Relaxed structures: P63/mmc Ti2AlN(0001) on P-3m1 PtSe2(0001)

19 cells of Ti2AlN(0001) on 12 of PtSe2(0001), with [8-1-70] along [1-100]; the film is strained by −0.4% and −0.4% in the plane and +0.3% along its normal. The learned potential PET-MAD placed the film on the substrate, for up to three pairs of terminations. DFT then relaxed up to 6 Å on each side of the interface, with the rest of the substrate held and the rest of the film rigid, and the same atoms of each slab alone.

The interface (38 Al, 38 N, 36 Pt, 72 Se and 76 Ti atoms), relaxed in r2SCAN+rVV10:
260
Lattice="0 12.9221 0 -11.1908 -6.461 0 0 0 40.32" pbc="T T F"
Se -11.185 -2.155 6.894
Se -7.455 -2.155 6.894
Se -9.32 1.076 6.894
Se -5.59 1.076 6.894
Se -1.86 1.076 6.894
Se -11.185 4.306 6.894
Se -7.455 4.306 6.894
Se -3.725 4.306 6.894
Se -9.32 7.537 6.894
Se -5.59 7.537 6.894
Se -1.86 7.537 6.894
Se -3.725 10.767 6.894
Pt -9.32 -3.232 8.199
Pt -11.186 -0.001 8.199
Pt -7.455 -0.001 8.199
Pt -3.725 -0.001 8.199
Pt -9.32 3.229 8.199
Pt -5.59 3.229 8.199
Pt -1.86 3.229 8.199
Pt -11.186 6.46 8.199
Pt -7.455 6.46 8.199
Pt -3.725 6.46 8.199
Pt -5.59 9.691 8.199
Pt -1.86 9.69 8.199
Se -11.188 -4.309 9.485
Se -9.323 -1.078 9.485
Se -5.593 -1.078 9.485
Se -11.188 2.152 9.485
Se -7.458 2.152 9.485
Se -3.728 2.152 9.485
Se -9.323 5.383 9.485
Se -5.593 5.383 9.485
Se -1.863 5.383 9.485
Se -7.458 8.614 9.485
Se -3.728 8.614 9.485
Se -1.863 11.844 9.485
Se -9.326 -5.384 12.185
Se -7.461 -2.154 12.185
Se -3.73 -2.154 12.185
Se -9.326 1.077 12.185
Se -5.595 1.077 12.185
Se -1.865 1.077 12.185
Se -7.461 4.307 12.185
Se -3.73 4.307 12.185
Se 0 4.307 12.185
Se -5.595 7.538 12.185
Se -1.865 7.538 12.185
Se 0 10.768 12.185
Pt -9.326 -3.231 13.488
Pt -5.595 -3.231 13.488
Pt -7.461 0 13.488
Pt -3.73 0 13.488
Pt 0 0 13.488
Pt -9.326 3.231 13.488
Pt -5.595 3.23 13.488
Pt -1.865 3.23 13.488
Pt -7.461 6.461 13.488
Pt -3.73 6.461 13.488
Pt 0 6.461 13.488
Pt -1.865 9.692 13.488
Se -7.461 -4.307 14.791
Se -9.326 -1.077 14.791
Se -5.595 -1.077 14.791
Se -1.865 -1.077 14.791
Se -7.461 2.154 14.791
Se -3.73 2.154 14.791
Se 0 2.154 14.791
Se -9.326 5.384 14.791
Se -5.595 5.384 14.791
Se -1.865 5.384 14.791
Se -3.73 8.615 14.791
Se 0 8.615 14.791
Se -11.157 5.036 17.297
Se -9.388 -4.943 17.383
Se -7.394 -2.098 17.362
Se -7.411 3.95 17.403
Se -3.87 4.285 17.435
Se -5.841 7.444 17.405
Se -2.141 7.432 17.41
Se -5.499 0.941 17.48
Se -1.818 1.258 17.476
Se -0.148 4.476 17.453
Se -3.585 10.778 17.505
Se -9.508 0.939 17.56
Pt -9.712 3.261 17.806
Pt -1.421 9.714 17.795
Pt -7.823 6.238 17.904
Pt -5.577 9.676 18.565
Pt -9.326 -2.934 18.701
Pt -7.473 -0.053 18.652
Pt -3.599 0.011 18.787
Pt -5.61 3.052 18.828
Pt -1.954 3.368 18.768
Pt -4.013 6.452 18.777
Pt -0.29 6.538 18.825
Pt -11.065 -6.029 18.871
Se -3.638 2.178 20.243
Se -2.163 5.397 20.244
Se -5.382 -1.086 20.33
Se -9.583 -0.906 20.274
Se -1.666 -0.654 20.309
Se -7.269 1.836 20.319
Se -0.073 2.566 20.289
Se -5.62 5.13 20.293
Se -4.173 8.496 20.325
Se -7.505 -3.869 20.403
Se -9.045 6.037 20.419
Se -0.803 8.61 20.427
Ti -3.235 0.624 22.23
Ti -0.334 0.932 22.238
Ti -5.067 3.071 22.184
Ti -2.069 3.371 22.161
Ti -3.864 5.741 22.224
Ti -10.322 -2.71 22.308
Ti -6.2 0.342 22.317
Ti -0.861 6.145 22.266
Ti -8.577 7.774 22.317
Ti -5.647 8.123 22.337
Ti -2.641 8.464 22.322
Ti -7.385 -2.383 22.374
Ti -4.406 -2.076 22.387
Ti -8.001 2.717 22.439
Ti -6.848 5.411 22.386
Ti -1.476 11.148 22.435
Ti -9.129 0.013 22.469
Ti -10.86 2.352 22.483
Ti -9.779 5.023 22.455
N -3.457 2.36 23.422
N -0.524 2.687 23.448
N -2.275 5.07 23.437
N -8.771 -3.419 23.483
N -5.815 -3.093 23.469
N -10.525 -1.041 23.515
N -7.559 -0.681 23.521
N -4.621 -0.36 23.477
N -1.698 -0.036 23.507
N -6.393 2.038 23.505
N -5.223 4.735 23.477
N -9.965 6.763 23.516
N -7.021 7.113 23.496
N -4.048 7.432 23.462
N -2.866 10.141 23.528
N -9.317 1.676 23.624
N -11.133 4.035 23.615
N -8.182 4.408 23.574
N -1.09 7.782 23.561
Ti -10.144 -4.439 24.643
Ti -4.813 1.337 24.633
Ti -1.892 1.678 24.615
Ti -3.655 4.047 24.6
Ti -0.721 4.389 24.622
Ti -5.426 6.438 24.646
Ti -2.498 6.753 24.642
Ti -7.199 -4.106 24.658
Ti -8.947 -1.735 24.681
Ti -6.001 -1.387 24.668
Ti -3.079 -1.05 24.669
Ti -10.73 0.631 24.714
Ti -7.737 0.992 24.714
Ti -9.539 3.374 24.749
Ti -6.577 3.716 24.68
Ti -8.379 6.113 24.694
Ti -4.258 9.132 24.663
Ti -1.323 9.471 24.717
Ti -0.134 12.235 24.705
Al -10.33 -2.749 26.911
Al -7.385 -2.409 26.911
Al -4.44 -2.069 26.911
Al -9.152 -0.029 26.911
Al -6.207 0.311 26.911
Al -3.262 0.651 26.911
Al -0.317 0.991 26.911
Al -10.919 2.352 26.911
Al -7.974 2.692 26.911
Al -5.029 3.032 26.911
Al -2.084 3.372 26.911
Al -9.741 5.072 26.911
Al -6.796 5.412 26.911
Al -3.851 5.752 26.911
Al -0.906 6.092 26.911
Al -8.563 7.793 26.911
Al -5.618 8.133 26.911
Al -2.673 8.473 26.911
Al -1.495 11.193 26.911
Ti -10.135 -4.45 29.12
Ti -7.19 -4.11 29.12
Ti -8.957 -1.73 29.12
Ti -6.012 -1.39 29.12
Ti -3.067 -1.05 29.12
Ti -10.724 0.65 29.12
Ti -7.779 0.99 29.12
Ti -4.834 1.331 29.12
Ti -1.889 1.671 29.12
Ti -9.546 3.371 29.12
Ti -6.601 3.711 29.12
Ti -3.656 4.051 29.12
Ti -0.711 4.391 29.12
Ti -8.368 6.091 29.12
Ti -5.423 6.431 29.12
Ti -2.478 6.771 29.12
Ti -4.245 9.152 29.12
Ti -1.3 9.492 29.12
Ti -0.122 12.212 29.12
N -8.761 -3.43 30.286
N -5.816 -3.09 30.286
N -10.528 -1.049 30.286
N -7.583 -0.71 30.286
N -4.638 -0.369 30.286
N -1.693 -0.029 30.286
N -9.35 1.671 30.286
N -6.405 2.011 30.286
N -3.46 2.351 30.286
N -0.515 2.691 30.286
N -11.117 4.051 30.286
N -8.172 4.391 30.286
N -5.227 4.731 30.286
N -2.282 5.071 30.286
N -9.939 6.772 30.286
N -6.994 7.112 30.286
N -4.049 7.452 30.286
N -1.104 7.792 30.286
N -2.871 10.172 30.286
Ti -10.33 -2.752 31.46
Ti -7.385 -2.412 31.46
Ti -4.44 -2.072 31.46
Ti -9.152 -0.031 31.46
Ti -6.207 0.309 31.46
Ti -3.262 0.649 31.46
Ti -0.318 0.989 31.46
Ti -10.919 2.349 31.46
Ti -7.974 2.689 31.46
Ti -5.029 3.029 31.46
Ti -2.084 3.369 31.46
Ti -9.741 5.069 31.46
Ti -6.796 5.409 31.46
Ti -3.851 5.75 31.46
Ti -0.907 6.09 31.46
Ti -8.563 7.79 31.46
Ti -5.618 8.13 31.46
Ti -2.673 8.47 31.46
Ti -1.495 11.19 31.46
Al -10.132 -4.455 33.69
Al -7.187 -4.115 33.69
Al -8.954 -1.734 33.69
Al -6.009 -1.394 33.69
Al -3.064 -1.054 33.69
Al -10.721 0.646 33.69
Al -7.776 0.986 33.69
Al -4.831 1.326 33.69
Al -1.886 1.666 33.69
Al -9.543 3.366 33.69
Al -6.598 3.706 33.69
Al -3.653 4.046 33.69
Al -0.708 4.386 33.69
Al -8.365 6.087 33.69
Al -5.42 6.427 33.69
Al -2.475 6.767 33.69
Al -4.242 9.147 33.69
Al -1.297 9.487 33.69
Al -0.119 12.208 33.69

The strained slab of P63/mmc Ti2AlN(0001) alone (38 Al, 38 N and 76 Ti atoms), relaxed in r2SCAN+rVV10:
152
Lattice="0 12.9221 0 -11.1908 -6.461 0 0 0 25.6" pbc="T T F"
Ti -10.407 -2.724 7.138
Ti -7.462 -2.384 7.138
Ti -4.517 -2.044 7.138
Ti -9.229 -0.004 7.138
Ti -6.284 0.336 7.138
Ti -3.339 0.677 7.138
Ti -0.394 1.017 7.138
Ti -10.996 2.377 7.138
Ti -8.051 2.717 7.138
Ti -5.106 3.057 7.138
Ti -2.161 3.397 7.138
Ti -9.818 5.097 7.138
Ti -6.873 5.437 7.138
Ti -3.928 5.777 7.138
Ti -0.983 6.117 7.138
Ti -8.64 7.818 7.138
Ti -5.695 8.158 7.138
Ti -2.75 8.498 7.138
Ti -1.572 11.218 7.138
N -8.837 -3.404 8.274
N -5.892 -3.063 8.274
N -10.604 -1.023 8.274
N -7.659 -0.683 8.274
N -4.714 -0.343 8.274
N -1.769 -0.003 8.274
N -9.426 1.697 8.274
N -6.481 2.037 8.274
N -3.536 2.377 8.274
N -0.591 2.717 8.274
N -8.248 4.418 8.274
N -5.303 4.758 8.274
N -2.358 5.098 8.274
N -10.015 6.798 8.274
N -7.07 7.138 8.274
N -4.125 7.478 8.274
N -1.18 7.818 8.274
N -2.947 10.198 8.274
N -0.002 10.539 8.274
Ti -10.211 -4.425 9.441
Ti -7.266 -4.084 9.441
Ti -9.033 -1.704 9.441
Ti -6.088 -1.364 9.441
Ti -3.143 -1.024 9.441
Ti -10.8 0.676 9.441
Ti -7.855 1.016 9.441
Ti -4.91 1.357 9.441
Ti -1.965 1.696 9.441
Ti -9.622 3.397 9.441
Ti -6.677 3.737 9.441
Ti -3.732 4.077 9.441
Ti -0.787 4.417 9.441
Ti -8.444 6.117 9.441
Ti -5.499 6.457 9.441
Ti -2.554 6.797 9.441
Ti -4.321 9.178 9.441
Ti -1.376 9.518 9.441
Ti -0.198 12.238 9.441
Al -10.406 -2.722 11.685
Al -7.461 -2.382 11.685
Al -4.516 -2.042 11.685
Al -9.228 -0.001 11.685
Al -6.283 0.339 11.685
Al -3.338 0.679 11.685
Al -0.393 1.019 11.685
Al -10.995 2.379 11.685
Al -8.05 2.719 11.685
Al -5.105 3.059 11.685
Al -2.16 3.399 11.685
Al -9.817 5.099 11.685
Al -6.872 5.439 11.685
Al -3.927 5.779 11.685
Al -0.982 6.12 11.685
Al -8.639 7.82 11.685
Al -5.694 8.16 11.685
Al -2.749 8.5 11.685
Al -1.571 11.22 11.685
Ti -10.21 -4.423 13.893
Ti -7.265 -4.083 13.893
Ti -9.032 -1.703 13.893
Ti -6.087 -1.363 13.893
Ti -3.142 -1.023 13.893
Ti -10.799 0.678 13.893
Ti -7.854 1.018 13.893
Ti -4.909 1.358 13.893
Ti -1.964 1.698 13.893
Ti -9.621 3.398 13.893
Ti -6.676 3.738 13.893
Ti -3.731 4.078 13.893
Ti -0.786 4.418 13.893
Ti -8.443 6.119 13.893
Ti -5.498 6.459 13.893
Ti -2.553 6.799 13.893
Ti -4.32 9.179 13.893
Ti -1.375 9.519 13.893
Ti -0.197 12.24 13.893
N -8.836 -3.403 15.06
N -5.891 -3.063 15.06
N -10.603 -1.022 15.06
N -7.658 -0.682 15.06
N -4.713 -0.342 15.06
N -1.768 -0.002 15.06
N -9.425 1.698 15.06
N -6.48 2.038 15.06
N -3.535 2.378 15.06
N -0.59 2.718 15.06
N -8.247 4.419 15.06
N -5.302 4.759 15.06
N -2.357 5.099 15.06
N -10.014 6.799 15.06
N -7.069 7.139 15.06
N -4.124 7.479 15.06
N -1.179 7.819 15.06
N -2.946 10.2 15.06
N -0.001 10.54 15.06
Ti -10.406 -2.725 16.234
Ti -7.461 -2.385 16.234
Ti -4.516 -2.044 16.234
Ti -9.228 -0.004 16.234
Ti -6.283 0.336 16.234
Ti -3.338 0.676 16.234
Ti -0.393 1.016 16.234
Ti -10.995 2.376 16.234
Ti -8.05 2.716 16.234
Ti -5.105 3.056 16.234
Ti -2.16 3.397 16.234
Ti -9.817 5.097 16.234
Ti -6.872 5.437 16.234
Ti -3.927 5.777 16.234
Ti -0.982 6.117 16.234
Ti -8.639 7.817 16.234
Ti -5.694 8.157 16.234
Ti -2.749 8.497 16.234
Ti -1.571 11.218 16.234
Al -10.207 -4.428 18.463
Al -7.263 -4.088 18.463
Al -9.03 -1.707 18.463
Al -6.085 -1.367 18.463
Al -3.14 -1.027 18.463
Al -10.796 0.673 18.463
Al -7.852 1.013 18.463
Al -4.907 1.353 18.463
Al -1.962 1.693 18.463
Al -9.618 3.394 18.463
Al -6.674 3.734 18.463
Al -3.729 4.074 18.463
Al -0.784 4.414 18.463
Al -8.441 6.114 18.463
Al -5.496 6.454 18.463
Al -2.551 6.794 18.463
Al -4.318 9.175 18.463
Al -1.373 9.515 18.463
Al -0.195 12.235 18.463
